Relaxed surfaces of AuOs2Zr3Sb3 (Imm2)

Miller indices refer to the conventional cell with roughly a = 4.5 Å, b = 13.5 Å, c = 6.4 Å. A slab's termination, or an adsorbate's site, needn't be the most stable one. Unless it was free, the lattice is the bulk crystal's, which may come from another functional.

A (010) slab (2 Au, 4 Os, 6 Sb and 6 Zr atoms), relaxed in PBEsol with the first 6 atoms held:
18
Lattice="4.4935 0 0 0 6.3662 0 0 0 26.1814" pbc="T T F"
Zr 0 1.611 11.934
Sb 0 4.719 11.879
Os 2.247 3.203 11.978
Sb 2.247 1.688 14.203
Zr 2.247 4.741 14.203
Au 0 6.343 14.203
Sb 0 4.786 7.424
Au 2.247 3.038 7.504
Zr 0 1.412 7.554
Os 0 0.042 9.718
Zr 2.247 4.764 9.717
Sb 2.247 1.501 9.864
Os 2.247 3.242 16.428
Zr 0 1.584 16.512
Sb 0 4.69 16.504
Os 0 0.049 18.488
Zr 2.247 4.827 18.584
Sb 2.247 1.59 18.729

A (100) slab (5 Au, 10 Os, 15 Sb and 15 Zr atoms), relaxed in PBEsol:
45
Lattice="6.3662 0 0 0 13.4064 0 0 0 23.9869" pbc="T T F"
Sb 4.734 6.703 7.253
Sb 4.705 2.307 7.401
Sb 4.705 11.099 7.401
Au 0.009 0 7.489
Zr 1.626 2.333 7.57
Zr 1.51 6.703 7.562
Zr 1.626 11.074 7.57
Os 0.023 4.502 7.694
Os 0.023 8.904 7.694
Sb 1.676 0 9.742
Zr 4.732 0 9.693
Os 3.143 2.209 9.73
Zr 4.859 4.432 9.705
Au 3.211 6.703 9.73
Zr 4.859 8.974 9.705
Os 3.143 11.197 9.73
Sb 1.596 4.409 9.798
Sb 1.596 8.998 9.798
Au 6.3 0 11.993
Zr 1.59 2.251 11.993
Sb 4.707 2.334 11.993
Os 0.041 4.484 11.993
Zr 1.584 6.703 11.993
Sb 4.878 6.703 11.993
Os 0.041 8.923 11.993
Sb 4.707 11.072 11.993
Zr 1.59 11.155 11.993
Sb 1.676 0 14.245
Sb 1.596 4.409 14.189
Sb 1.596 8.998 14.189
Zr 4.732 0 14.294
Os 3.143 2.209 14.256
Zr 4.859 4.432 14.282
Au 3.211 6.703 14.257
Zr 4.859 8.974 14.282
Os 3.143 11.197 14.256
Os 0.023 4.502 16.293
Os 0.023 8.904 16.293
Zr 1.626 2.333 16.417
Zr 1.51 6.703 16.425
Zr 1.626 11.074 16.417
Au 0.009 0 16.498
Sb 4.705 2.307 16.586
Sb 4.705 11.099 16.586
Sb 4.734 6.703 16.734

A (101) slab (3 Au, 6 Os, 9 Sb and 9 Zr atoms), relaxed in PBEsol with the first 9 atoms held:
27
Lattice="7.7533 0 0 -3.8375 6.737 0 0 0 24.2208" pbc="T T F"
Sb 5.108 0.075 11.171
Sb -2.463 4.476 11.171
Sb 1.26 2.168 11.258
Os 6.468 2.216 12.132
Au 2.614 4.497 12.107
Os -1.276 6.717 12.132
Zr 0.007 0.011 13.019
Zr 3.905 2.202 13.05
Zr -0.019 4.483 13.05
Sb 3.986 2.232 7.671
Sb -0.033 4.568 7.671
Sb 3.869 6.656 7.659
Au 1.308 2.25 8.386
Os 5.175 4.481 8.479
Os 1.332 6.714 8.479
Zr 2.616 4.501 9.337
Zr 6.462 2.231 9.369
Zr -1.26 6.719 9.369
Sb 6.451 2.265 14.846
Sb -1.225 6.726 14.846
Sb 2.59 4.456 14.961
Os 3.888 2.219 15.746
Os 0.004 4.477 15.746
Au 3.907 6.723 15.967
Zr 5.053 0.004 16.612
Zr 1.324 2.278 16.584
Zr -2.498 4.393 16.612

A (031) slab (3 Au, 6 Os, 9 Sb and 9 Zr atoms), relaxed in PBEsol with the first 9 atoms held:
27
Lattice="4.4935 0 0 2.2467 11.6672 0 0 0 24.2186" pbc="T T F"
Zr 4.493 2.622 11.16
Zr 2.247 6.471 11.216
Zr 4.493 10.337 11.158
Os 2.247 3.9 12.11
Os 4.493 7.799 12.095
Au 2.247 11.648 12.078
Sb 4.493 5.198 12.9
Sb 2.247 8.984 13.048
Sb 2.247 1.381 13.061
Zr 2.247 1.307 7.626
Zr 4.493 5.052 7.623
Zr 2.247 9.155 7.626
Au 2.247 6.449 8.245
Os 4.493 2.613 8.478
Os 4.493 10.339 8.5
Sb 4.493 0.017 9.214
Sb 2.247 3.8 9.397
Sb 4.493 7.793 9.389
Zr 4.494 7.816 14.84
Zr 2.247 3.891 14.868
Zr 2.247 11.646 14.853
Os 2.247 1.318 15.699
Os 2.247 9.096 15.727
Au 4.494 5.185 15.809
Sb 4.494 10.401 16.443
Sb 4.494 2.472 16.544
Sb 2.247 6.592 16.61

A (132) slab (5 Au, 10 Os, 15 Sb and 15 Zr atoms), relaxed in PBEsol with the first 9 atoms held:
45
Lattice="7.7533 0 0 0.0095 11.0133 0 0 0 24.1349" pbc="T T F"
Sb 1.202 4.611 11.991
Au 3.847 0.003 12.059
Sb 6.523 0.94 12.082
Zr 3.854 2.763 12.052
Os 6.409 3.65 12.085
Zr 6.449 6.403 12.107
Os 1.26 7.321 12.094
Sb 3.805 8.194 12.144
Zr 1.224 10.074 12.072
Sb 3.873 8.249 7.363
Sb 6.467 0.84 7.491
Sb 1.408 4.558 7.461
Au 6.447 3.698 7.569
Zr 6.564 6.484 7.626
Zr 3.812 2.692 7.673
Zr 1.269 10.071 7.673
Os 3.853 0 7.79
Os 1.241 7.31 7.763
Zr 5.135 10.153 9.744
Sb 2.456 0.949 9.792
Zr 7.724 2.742 9.809
Os 2.606 3.622 9.839
Zr 2.478 6.412 9.794
Au 5.145 7.358 9.804
Os 7.74 10.99 9.837
Sb 5.106 4.554 9.901
Sb 0.046 8.309 9.886
Sb 7.644 8.291 14.226
Sb 2.471 0.905 14.343
Au 2.514 3.694 14.324
Sb 5.165 4.618 14.263
Os 5.148 7.292 14.336
Os 7.756 10.959 14.34
Zr 7.602 2.736 14.362
Zr 2.543 6.459 14.355
Zr 5.15 10.114 14.405
Os 3.839 0.027 16.373
Os 6.365 3.643 16.375
Zr 3.935 2.698 16.535
Zr 6.296 6.37 16.486
Zr 1.259 10.134 16.486
Au 1.188 7.325 16.555
Sb 3.896 8.265 16.648
Sb 6.473 0.875 16.676
Sb 1.24 4.483 16.793

A (051) slab (5 Au, 10 Os, 15 Sb and 15 Zr atoms), relaxed in PBEsol with the first 16 atoms held:
45
Lattice="4.4935 0 0 2.2467 17.2696 0 0 0 27.6755" pbc="T T F"
Zr 4.493 2.365 11.607
Sb 2.247 8.982 12.105
Os 2.247 3.815 12.265
Zr 4.493 15.772 12.442
Sb 4.493 5.252 12.762
Au 2.247 17.248 13.064
Zr 2.247 12.006 13.318
Sb 2.247 1.555 13.728
Os 4.493 13.49 13.895
Zr 4.493 8.232 14.078
Sb 2.247 14.85 14.576
Os 2.247 9.682 14.737
Zr 2.247 4.369 14.913
Sb 4.493 11.119 15.233
Au 4.493 5.846 15.535
Zr 4.493 0.604 15.789
Zr 4.493 4.025 7.686
Au 2.247 5.498 8.063
Zr 2.247 0.318 8.43
Sb 4.493 7.086 8.71
Os 4.493 1.771 9.013
Zr 2.247 13.837 9.259
Sb 2.247 3.128 9.647
Os 4.493 15.201 9.851
Zr 4.493 9.782 9.969
Sb 2.247 16.658 10.258
Au 2.247 11.312 10.42
Zr 2.247 6.16 10.808
Sb 4.493 12.886 11.247
Os 4.493 7.655 11.443
Sb 2.247 7.438 16.191
Os 2.247 2.112 16.367
Zr 4.493 14.13 16.591
Sb 4.493 3.416 16.983
Os 2.247 15.544 17.187
Zr 2.247 10.243 17.435
Sb 4.493 16.999 17.763
Au 4.493 11.726 18.077
Zr 4.493 6.366 18.248
Sb 2.247 13.288 18.565
Os 2.247 7.896 18.793
Zr 2.247 2.636 18.955
Sb 4.493 9.198 19.346
Os 4.493 4.173 19.488
Sb 2.247 5.468 20.112
